Relaxed crystal structures

NiGa2S4 (P-3m1), relaxed in r2SCAN:
{"group": "P-3m1", "cell": {"a": 3.63, "c": 12.302}, "sites": [["Ni", "1b", 0, 0, 0.5], ["Ga", "2d", "1/3", "2/3", 0.2243], ["S", "2d", "1/3", "2/3", 0.4028], ["S", "2d", "1/3", "2/3", 0.8588]]}

MgAl2S4 (P-3m1), relaxed in r2SCAN:
{"group": "P-3m1", "cell": {"a": 3.697, "c": 12.465}, "sites": [["Mg", "1b", 0, 0, 0.5], ["Al", "2d", "1/3", "2/3", 0.2164], ["S", "2d", "1/3", "2/3", 0.3894], ["S", "2d", "1/3", "2/3", 0.8595]]}

LiTi2S4 (P-3m1), relaxed in r2SCAN:
{"group": "P-3m1", "cell": {"a": 3.431, "c": 12.15}, "sites": [["Li", "1a", 0, 0, 0], ["Ti", "2c", 0, 0, 0.2584], ["S", "2d", "1/3", "2/3", 0.1348], ["S", "2d", "1/3", "2/3", 0.6288]]}

Al2S3 (P3m1), relaxed in r2SCAN:
{"group": "P3m1", "cell": {"a": 3.572, "c": 9.11}, "sites": [["S", "1a", 0, 0, 0.1], ["Al", "1b", "1/3", "2/3", 0.2074], ["S", "1b", "1/3", "2/3", 0.4481], ["Al", "1a", 0, 0, 0.6108], ["S", "1c", "2/3", "1/3", 0.7341]]}

NiAl2S4 (P3m1), relaxed in r2SCAN:
{"group": "P3m1", "cell": {"a": 3.578, "c": 24.223}, "sites": [["S", "1a", 0, 0, 0], ["Al", "1b", "1/3", "2/3", 0.0411], ["S", "1b", "1/3", "2/3", 0.1311], ["Ni", "1c", "2/3", "1/3", 0.178], ["S", "1a", 0, 0, 0.2366], ["Ni", "1b", "1/3", "2/3", 0.2941], ["S", "1c", "2/3", "1/3", 0.3418], ["Al", "1c", "2/3", "1/3", 0.4311], ["S", "1a", 0, 0, 0.4733], ["S", "1b", "1/3", "2/3", 0.6173], ["Al", "1a", 0, 0, 0.6583], ["S", "1a", 0, 0, 0.7482], ["Al", "1b", "1/3", "2/3", 0.8105], ["S", "1c", "2/3", "1/3", 0.856]]}

MgAl2S4 (P3m1), no spin, relaxed in r2SCAN:
{"group": "P3m1", "cell": {"a": 3.647, "c": 24.722}, "sites": [["S", "1a", 0, 0, 0], ["Al", "1b", "1/3", "2/3", 0.0387], ["S", "1b", "1/3", "2/3", 0.1263], ["Mg", "1c", "2/3", "1/3", 0.1813], ["S", "1a", 0, 0, 0.2439], ["Mg", "1b", "1/3", "2/3", 0.3043], ["S", "1c", "2/3", "1/3", 0.3612], ["Al", "1c", "2/3", "1/3", 0.4479], ["S", "1a", 0, 0, 0.4878], ["S", "1b", "1/3", "2/3", 0.6286], ["Al", "1a", 0, 0, 0.6673], ["S", "1a", 0, 0, 0.7555], ["Al", "1b", "1/3", "2/3", 0.8161], ["S", "1c", "2/3", "1/3", 0.8596]]}

Al2VS4 (P3m1), relaxed in r2SCAN:
{"group": "P3m1", "cell": {"a": 3.611, "c": 24.604}, "sites": [["S", "1a", 0, 0, 0], ["Al", "1b", "1/3", "2/3", 0.0392], ["S", "1b", "1/3", "2/3", 0.128], ["V", "1c", "2/3", "1/3", 0.1812], ["S", "1a", 0, 0, 0.2421], ["V", "1b", "1/3", "2/3", 0.302], ["S", "1c", "2/3", "1/3", 0.3559], ["Al", "1c", "2/3", "1/3", 0.4439], ["S", "1a", 0, 0, 0.4842], ["S", "1b", "1/3", "2/3", 0.6276], ["Al", "1a", 0, 0, 0.6671], ["S", "1a", 0, 0, 0.7557], ["Al", "1b", "1/3", "2/3", 0.8165], ["S", "1c", "2/3", "1/3", 0.861]]}

CaIn2S4 (P3m1), relaxed in r2SCAN:
{"group": "P3m1", "cell": {"a": 3.976, "c": 25.892}, "sites": [["S", "1a", 0, 0, 0], ["In", "1b", "1/3", "2/3", 0.041], ["S", "1b", "1/3", "2/3", 0.1329], ["Ca", "1c", "2/3", "1/3", 0.1914], ["S", "1a", 0, 0, 0.2566], ["Ca", "1b", "1/3", "2/3", 0.3201], ["S", "1c", "2/3", "1/3", 0.38], ["In", "1c", "2/3", "1/3", 0.4711], ["S", "1a", 0, 0, 0.5132], ["S", "1b", "1/3", "2/3", 0.6363], ["In", "1a", 0, 0, 0.6774], ["S", "1a", 0, 0, 0.7701], ["In", "1b", "1/3", "2/3", 0.8313], ["S", "1c", "2/3", "1/3", 0.8763]]}

Bi2MnS4 (C2/m), relaxed in r2SCAN:
{"group": "C2/m", "cell": {"a": 12.699, "b": 3.924, "c": 14.936, "beta": 115.38}, "sites": [["Mn", "2a", 0, 0, 0], ["Mn", "2d", 0, 0.5, 0.5], ["Bi", "4i", 0.3496, 0, 0.1306], ["Bi", "4i", 0.713, 0, 0.3623], ["S", "4i", 0.0104, 0, 0.1755], ["S", "4i", 0.3462, 0, 0.9508], ["S", "4i", 0.3398, 0, 0.3301], ["S", "4i", 0.1159, 0, 0.4596]]}

PbBi2S4 (R-3m), relaxed in r2SCAN:
{"group": "R-3m", "cell": {"a": 4.081, "c": 78.802}, "sites": [["S", "3a", 0, 0, 0], ["Pb", "6c", 0, 0, 0.3561], ["S", "6c", 0, 0, 0.712], ["Bi", "6c", 0, 0, 0.069], ["S", "6c", 0, 0, 0.4199], ["S", "6c", 0, 0, 0.792], ["Bi", "6c", 0, 0, 0.1431], ["S", "3b", 0, 0, 0.5]]}

In2SnS4 (P3m1), relaxed in r2SCAN:
{"group": "P3m1", "cell": {"a": 3.978, "c": 26.292}, "sites": [["S", "1a", 0, 0, 0], ["In", "1b", "1/3", "2/3", 0.0398], ["S", "1b", "1/3", "2/3", 0.1318], ["Sn", "1c", "2/3", "1/3", 0.1935], ["S", "1a", 0, 0, 0.2613], ["Sn", "1b", "1/3", "2/3", 0.3277], ["S", "1c", "2/3", "1/3", 0.3906], ["In", "1c", "2/3", "1/3", 0.4819], ["S", "1a", 0, 0, 0.5229], ["S", "1b", "1/3", "2/3", 0.644], ["In", "1a", 0, 0, 0.6841], ["S", "1a", 0, 0, 0.7757], ["In", "1b", "1/3", "2/3", 0.8356], ["S", "1c", "2/3", "1/3", 0.8802]]}

CaBi2S4 (R-3m), relaxed in r2SCAN:
{"group": "R-3m", "cell": {"a": 4.035, "c": 77.912}, "sites": [["S", "3a", 0, 0, 0], ["Ca", "6c", 0, 0, 0.3544], ["S", "6c", 0, 0, 0.7085], ["Bi", "6c", 0, 0, 0.0664], ["S", "6c", 0, 0, 0.4179], ["S", "6c", 0, 0, 0.791], ["Bi", "6c", 0, 0, 0.1427], ["S", "3b", 0, 0, 0.5]]}

LiTi2S4 (P-3m1), relaxed in r2SCAN:
{"group": "P-3m1", "cell": {"a": 3.44, "c": 24.227}, "sites": [["Ti", "1a", 0, 0, 0], ["S", "2d", "1/3", "2/3", 0.0603], ["Li", "2c", 0, 0, 0.128], ["S", "2d", "1/3", "2/3", 0.8048], ["Ti", "2c", 0, 0, 0.2573], ["S", "2d", "1/3", "2/3", 0.3136], ["S", "2d", "1/3", "2/3", 0.5577], ["Ti", "1b", 0, 0, 0.5]]}
